Relaxed structures from a DFT study of these cases, among others:
- the reaction Al(OCH3)2* + F* + CH3OH(g) → Al(OCH3)3* + HF(g) at a top Al atom (originally bonded to 2 O and 2 F) on amorphous Al2O3 with 7.2 F per nm²
- the reaction Al(OCH3)3* → Al vacancy + Al(OCH3)3(g) at a top Al atom (originally bonded to 2 O and 2 F) on amorphous Al2O3 with 7.2 F per nm²
- the reaction Al* + 3 F* → Al vacancy + AlF3(g) at a top Al atom (originally bonded to 2 O and 2 F) on amorphous Al2O3 with 7.2 F per nm²
- the reaction Al* + 3 F* + 3 CH3OH(g) → Al vacancy + Al(OCH3)3(g) + 3 HF(g) at a top Al atom (originally bonded to 2 O and 2 F) on amorphous Al2O3 with 7.2 F per nm²
- gaseous Al(OCH3)3
- the reaction Al(OCH3)2* + F* + Si(CH3)3(OCH3)(g) → Al(OCH3)3* + SiF(CH3)3(g) at a top Al atom (originally bonded to 2 O and 2 F) on amorphous Al2O3 with 7.2 F per nm²
- the reaction Al* + 3 F* + 3 Si(CH3)3(OCH3)(g) → Al vacancy + Al(OCH3)3(g) + 3 SiF(CH3)3(g) at a top Al atom (originally bonded to 2 O and 2 F) on amorphous Al2O3 with 7.2 F per nm²
- a top Al atom (originally bonded to 2 O and 2 F) carrying 2 OCH3 (the surface has 2 F fewer) on amorphous Al2O3 with 7.2 F per nm²

They can include metastable forms and reference structures, such as a clean host or a free molecule. Learned potentials proposed many of the starting structures, and made any amorphous part.

A slab (Al36C3F5H15O56), relaxed in r2SCAN+rVV10 with the first 52 atoms held:
115
Lattice="10.3634 0 0 -0.0736 10.699 0 0 0 30" pbc="T T F"
H 0.559 4.656 6
H 9.607 0.713 6.199
H 5.632 10.403 6.731
O 0.467 5.129 6.829
O 9.748 10.666 6.761
H 9.216 6.821 7.071
O 5.081 10.394 7.52
H 5.85 3.325 7.611
H 1.074 0.032 7.696
O 8.667 6.339 7.703
O 9.895 2.857 7.856
O 7.309 9.059 7.923
O 7.394 1.112 8.008
O 5.21 2.731 8.013
O 2.407 3.369 8.13
Al 9.449 4.684 8.081
Al 1.776 5.05 8.104
O 2.843 6.349 8.106
Al 8.641 10.293 8.097
O 1.708 0.529 8.281
Al 1.059 2.227 8.485
Al 5.694 1.061 8.626
O 7.882 4.029 8.639
O 9.609 8.793 8.656
Al 8.473 2.212 8.85
Al 5.698 9.097 8.78
Al 8.071 7.672 8.858
O 3.776 9.044 9.201
Al 3.864 3.176 9.336
O 0.419 4.942 9.326
O 9.387 0.712 9.424
Al 3.141 7.388 9.432
O 4.031 1.361 9.509
O 6.329 7.542 9.528
Al 2.936 10.63 9.5
O 5.972 10.427 9.972
Al 6.879 4.149 10.114
O 0.801 2.328 10.245
O 5.134 4.168 10.174
Al 10.305 8.272 10.16
O 1.593 7.613 10.329
O 9.011 7.104 10.36
O 7.605 2.534 10.503
O 2.728 4.054 10.619
Al 0.226 0.58 10.739
O 4.096 6.629 10.674
Al 0.954 4.024 10.781
O 1.936 10.629 10.955
O 7.274 5.504 11.122
Al 5.875 6.843 11.183
O 9.971 9.604 11.252
Al 4.009 4.947 11.604
Al 8.884 5.921 11.659
Al 5.839 10.125 11.704
O 9.998 4.489 11.855
Al 8.147 1.824 12.044
Al 1.978 7.289 12.03
O 6.369 8.407 12.158
O 9.846 1.28 12.312
O 2.302 5.676 12.445
O 4.354 10.602 12.423
O 7.061 0.533 12.582
O 5.274 5.846 12.574
O 0.285 7.418 12.659
Al 2.638 10.377 12.664
Al 10.033 9.122 12.904
O 2.836 8.451 13.046
O 7.949 3.161 13.176
O 3.751 3.932 13.159
O 8.675 5.842 13.476
O 0.956 10.125 13.456
O 2.444 1.319 13.611
Al 9.514 4.073 13.577
Al 0.598 1.145 13.862
Al 6.999 8.451 13.893
O 8.797 8.491 13.946
Al 3.715 2.443 14.018
Al 2.4 4.919 14.056
Al 6.374 0.589 14.272
Al 5.18 5.829 14.282
Al 10.065 6.827 14.303
O 5.383 2.057 14.41
O 0.139 2.785 14.421
O 0.595 5.183 14.485
Al 7.02 3.083 14.717
O 6.491 6.986 14.738
Al 2.859 7.884 14.719
O 6.217 9.693 14.747
O 3.503 6.22 14.809
O 6.205 4.606 15.065
Al 7.691 5.709 15.058
F 1.126 7.664 15.13
F 2.741 3.473 15.238
O 7.599 1.493 15.3
O 8.607 4.182 15.4
O 10.262 0.432 15.477
F 9.026 6.678 15.812
F 3.442 8.958 15.818
H 1.729 10.378 15.872
Al 10.287 3.738 15.963
Al 8.846 0.987 16.415
C 0.763 10.463 16.359
H 0.392 9.471 16.609
O 9.658 2.432 17.12
F 0.812 4.572 17.097
H 6.797 9.38 17.187
H 0.951 0.346 17.276
H 8.317 8.614 17.688
O 8.34 10.682 17.695
C 7.65 9.466 17.867
C 9.494 2.784 18.514
H 8.829 3.647 18.602
H 0.102 3.041 18.928
H 7.288 9.398 18.897
H 9.064 1.93 19.034

A slab (Al36C3F5H15O56), relaxed in r2SCAN+rVV10 with the first 52 atoms held:
115
Lattice="10.3634 0 0 -0.0736 10.699 0 0 0 30" pbc="T T F"
H 0.559 4.656 6
H 9.607 0.713 6.199
H 5.632 10.403 6.731
O 0.467 5.129 6.829
O 9.748 10.666 6.761
H 9.216 6.821 7.071
O 5.081 10.394 7.52
H 5.85 3.325 7.611
H 1.074 0.032 7.696
O 8.667 6.339 7.703
O 9.895 2.857 7.856
O 7.309 9.059 7.923
O 7.394 1.112 8.008
O 5.21 2.731 8.013
O 2.407 3.369 8.13
Al 9.449 4.684 8.081
Al 1.776 5.05 8.104
O 2.843 6.349 8.106
Al 8.641 10.293 8.097
O 1.708 0.529 8.281
Al 1.059 2.227 8.485
Al 5.694 1.061 8.626
O 7.882 4.029 8.639
O 9.609 8.793 8.656
Al 8.473 2.212 8.85
Al 5.698 9.097 8.78
Al 8.071 7.672 8.858
O 3.776 9.044 9.201
Al 3.864 3.176 9.336
O 0.419 4.942 9.326
O 9.387 0.712 9.424
Al 3.141 7.388 9.432
O 4.031 1.361 9.509
O 6.329 7.542 9.528
Al 2.936 10.63 9.5
O 5.972 10.427 9.972
Al 6.879 4.149 10.114
O 0.801 2.328 10.245
O 5.134 4.168 10.174
Al 10.305 8.272 10.16
O 1.593 7.613 10.329
O 9.011 7.104 10.36
O 7.605 2.534 10.503
O 2.728 4.054 10.619
Al 0.226 0.58 10.739
O 4.096 6.629 10.674
Al 0.954 4.024 10.781
O 1.936 10.629 10.955
O 7.274 5.504 11.122
Al 5.875 6.843 11.183
O 9.971 9.604 11.252
Al 4.009 4.947 11.604
Al 5.95 9.966 11.636
Al 8.874 5.896 11.698
O 10.023 4.464 11.925
Al 1.964 7.322 12.017
Al 8.113 1.846 12.059
O 6.283 8.349 12.051
O 9.838 1.308 12.239
O 2.369 5.747 12.432
O 7.028 0.51 12.503
O 5.284 5.848 12.594
O 0.297 7.474 12.679
Al 2.652 10.392 12.692
O 4.51 10.538 12.7
Al 10.028 9.151 12.941
O 2.777 8.553 12.997
O 3.703 3.956 13.143
O 7.925 3.098 13.252
O 2.473 1.394 13.46
O 8.691 5.864 13.528
Al 0.647 1.271 13.623
O 0.885 10.235 13.581
Al 9.61 4.106 13.799
Al 5.838 0.449 13.85
Al 2.436 5.013 14.049
Al 3.655 2.545 14.07
O 8.971 8.524 14.164
Al 5.269 6.024 14.292
Al 10.115 6.831 14.33
O 5.314 2.036 14.385
O 0.678 5.237 14.398
O -0.008 2.568 14.546
Al 6.886 3.088 14.723
Al 2.869 7.984 14.681
O 3.558 6.351 14.795
O 6.175 4.68 15.012
O 6.585 7.086 14.981
O 6.615 10.182 15.015
Al 7.738 5.654 15.116
Al 7.453 8.617 15.054
F 1.192 7.722 15.171
F 2.754 3.524 15.267
O 8.609 4.135 15.406
F 3.568 9.214 15.538
O 7.542 1.926 15.842
F 9.093 6.629 15.859
Al 9.276 2.49 16.055
O 9.441 0.601 16.246
Al 7.621 0.228 16.515
H 1.106 0.441 16.634
H 0.134 9.607 16.601
O 7.877 9.069 16.724
C 0.091 10.653 16.906
F 9.971 2.927 17.502
C 8.085 8.372 17.949
H 0.052 0.022 17.99
H 7.486 7.458 17.964
O 6.928 0.412 18.072
H 9.137 8.104 18.059
H 5.69 2.082 18.179
C 6.528 1.601 18.701
H 7.345 2.332 18.765
H 7.769 9.017 18.767
H 6.197 1.38 19.721

A slab (Al36C3F5H15O56), relaxed in r2SCAN+rVV10 with the first 52 atoms held:
115
Lattice="10.3634 0 0 -0.0736 10.699 0 0 0 30" pbc="T T F"
H 0.559 4.656 6
H 9.607 0.713 6.199
H 5.632 10.403 6.731
O 0.467 5.129 6.829
O 9.748 10.666 6.761
H 9.216 6.821 7.071
O 5.081 10.394 7.52
H 5.85 3.325 7.611
H 1.074 0.032 7.696
O 8.667 6.339 7.703
O 9.895 2.857 7.856
O 7.309 9.059 7.923
O 7.394 1.112 8.008
O 5.21 2.731 8.013
O 2.407 3.369 8.13
Al 9.449 4.684 8.081
Al 1.776 5.05 8.104
O 2.843 6.349 8.106
Al 8.641 10.293 8.097
O 1.708 0.529 8.281
Al 1.059 2.227 8.485
Al 5.694 1.061 8.626
O 7.882 4.029 8.639
O 9.609 8.793 8.656
Al 8.473 2.212 8.85
Al 5.698 9.097 8.78
Al 8.071 7.672 8.858
O 3.776 9.044 9.201
Al 3.864 3.176 9.336
O 0.419 4.942 9.326
O 9.387 0.712 9.424
Al 3.141 7.388 9.432
O 4.031 1.361 9.509
O 6.329 7.542 9.528
Al 2.936 10.63 9.5
O 5.972 10.427 9.972
Al 6.879 4.149 10.114
O 0.801 2.328 10.245
O 5.134 4.168 10.174
Al 10.305 8.272 10.16
O 1.593 7.613 10.329
O 9.011 7.104 10.36
O 7.605 2.534 10.503
O 2.728 4.054 10.619
Al 0.226 0.58 10.739
O 4.096 6.629 10.674
Al 0.954 4.024 10.781
O 1.936 10.629 10.955
O 7.274 5.504 11.122
Al 5.875 6.843 11.183
O 9.971 9.604 11.252
Al 4.009 4.947 11.604
Al 8.884 5.921 11.659
Al 5.839 10.124 11.703
O 9.997 4.489 11.855
Al 8.146 1.823 12.043
Al 1.977 7.289 12.03
O 6.369 8.406 12.158
O 9.846 1.28 12.312
O 2.301 5.675 12.445
O 4.354 10.601 12.423
O 7.061 0.533 12.581
O 5.273 5.846 12.574
O 0.284 7.417 12.659
Al 2.638 10.377 12.663
Al 10.033 9.122 12.905
O 2.834 8.45 13.046
O 7.947 3.16 13.177
O 3.751 3.932 13.16
O 8.674 5.841 13.477
O 0.955 10.125 13.456
O 2.444 1.32 13.609
Al 9.511 4.073 13.577
Al 0.599 1.147 13.859
Al 6.999 8.449 13.893
O 8.798 8.49 13.947
Al 3.714 2.443 14.019
Al 2.399 4.919 14.056
Al 6.374 0.588 14.271
Al 5.179 5.828 14.282
Al 10.063 6.828 14.303
O 5.382 2.055 14.413
O 0.139 2.787 14.42
O 0.595 5.185 14.486
Al 7.021 3.082 14.719
O 6.489 6.984 14.739
Al 2.857 7.884 14.718
O 6.216 9.692 14.745
O 3.501 6.219 14.809
O 6.205 4.605 15.065
Al 7.69 5.708 15.057
F 1.123 7.668 15.131
F 2.741 3.472 15.239
O 7.601 1.489 15.3
O 8.606 4.18 15.398
O 10.272 0.439 15.481
F 9.023 6.677 15.813
F 3.442 8.959 15.816
H 1.751 10.412 15.866
Al 10.287 3.739 15.962
Al 8.85 0.984 16.414
C 0.786 10.486 16.36
H 0.431 9.49 16.617
O 9.656 2.432 17.121
F 0.809 4.574 17.097
H 6.721 9.475 17.199
H 0.972 0.377 17.273
H 8.179 8.618 17.73
O 8.347 10.676 17.693
C 7.571 9.517 17.886
C 9.453 2.798 18.505
H 8.741 3.624 18.57
H 0.04 3.114 18.929
H 7.198 9.496 18.914
H 9.062 1.931 19.035

A slab (Al36C3F5H15O56), relaxed in r2SCAN+rVV10 with the first 52 atoms held:
115
Lattice="10.3634 0 0 -0.0736 10.699 0 0 0 30" pbc="T T F"
H 0.559 4.656 6
H 9.607 0.713 6.199
H 5.632 10.403 6.731
O 0.467 5.129 6.829
O 9.748 10.666 6.761
H 9.216 6.821 7.071
O 5.081 10.394 7.52
H 5.85 3.325 7.611
H 1.074 0.032 7.696
O 8.667 6.339 7.703
O 9.895 2.857 7.856
O 7.309 9.059 7.923
O 7.394 1.112 8.008
O 5.21 2.731 8.013
O 2.407 3.369 8.13
Al 9.449 4.684 8.081
Al 1.776 5.05 8.104
O 2.843 6.349 8.106
Al 8.641 10.293 8.097
O 1.708 0.529 8.281
Al 1.059 2.227 8.485
Al 5.694 1.061 8.626
O 7.882 4.029 8.639
O 9.609 8.793 8.656
Al 8.473 2.212 8.85
Al 5.698 9.097 8.78
Al 8.071 7.672 8.858
O 3.776 9.044 9.201
Al 3.864 3.176 9.336
O 0.419 4.942 9.326
O 9.387 0.712 9.424
Al 3.141 7.388 9.432
O 4.031 1.361 9.509
O 6.329 7.542 9.528
Al 2.936 10.63 9.5
O 5.972 10.427 9.972
Al 6.879 4.149 10.114
O 0.801 2.328 10.245
O 5.134 4.168 10.174
Al 10.305 8.272 10.16
O 1.593 7.613 10.329
O 9.011 7.104 10.36
O 7.605 2.534 10.503
O 2.728 4.054 10.619
Al 0.226 0.58 10.739
O 4.096 6.629 10.674
Al 0.954 4.024 10.781
O 1.936 10.629 10.955
O 7.274 5.504 11.122
Al 5.875 6.843 11.183
O 9.971 9.604 11.252
Al 4.009 4.947 11.604
Al 8.899 5.864 11.685
Al 5.92 10.101 11.679
O 10.018 4.444 11.91
Al 1.958 7.308 12.014
Al 8.088 1.851 12.069
O 9.82 1.294 12.234
O 6.417 8.418 12.18
O 2.326 5.724 12.396
O 6.938 0.61 12.509
O 5.271 5.887 12.579
O 0.297 7.431 12.637
Al 2.625 10.383 12.709
O 4.47 10.481 12.743
Al 10.074 9.12 12.921
O 2.751 8.527 13.026
O 7.938 3.144 13.218
O 3.692 4.028 13.16
O 2.438 1.414 13.421
O 8.64 5.832 13.5
Al 0.61 1.258 13.63
O 0.888 10.222 13.587
Al 9.55 4.076 13.819
Al 7.162 8.426 13.879
Al 3.625 2.574 14.021
Al 2.356 5.006 14.03
O 8.914 8.409 13.98
Al 5.692 0.433 14.062
O 5.316 2.176 14.088
Al 5.162 5.939 14.288
Al 10.032 6.806 14.301
O 0.609 5.217 14.379
O 10.291 2.529 14.56
Al 6.822 3.107 14.632
O 6.844 9.943 14.614
Al 2.756 7.945 14.719
O 3.467 6.323 14.789
O 6.504 7.057 14.766
O 6.106 4.67 15.053
Al 7.672 5.658 15.121
F 1.064 7.7 15.142
F 2.667 3.52 15.212
O 8.53 4.106 15.405
F 3.324 9.127 15.702
O 7.39 1.896 15.763
F 9.009 6.634 15.83
O 5.311 0.306 15.862
O 9.204 0.435 16.028
Al 9.146 2.353 16.01
Al 7.308 0.124 16.167
H 3.418 1.085 16.186
H 0.735 10.587 16.42
C 4.425 1.075 16.633
H 9.882 9.319 16.683
H 4.772 2.109 16.765
C 10.086 10.385 16.787
F 9.829 2.687 17.483
H 4.305 0.63 17.624
H 5.366 9.095 17.619
O 7.256 9.978 17.643
H 10.03 10.657 17.841
C 6.25 9.217 18.257
H 6.633 8.219 18.502
H 5.934 9.685 19.196
